Relaxed crystal structures

AgCdGaTe3 (Cc), relaxed in r2SCAN:
{"group": "Cc", "cell": {"a": 7.723, "b": 13.656, "c": 7.701, "beta": 107.86}, "sites": [["Ag", "4a", 0, 0.0863, 0], ["Ga", "4a", 0.0183, 0.4202, 0.0152], ["Cd", "4a", -0.0011, 0.7472, 0.0019], ["Te", "4a", 0.3831, 0.0739, 0.1468], ["Te", "4a", 0.3705, 0.4184, 0.1221], ["Te", "4a", 0.3847, 0.7607, 0.1174]]}
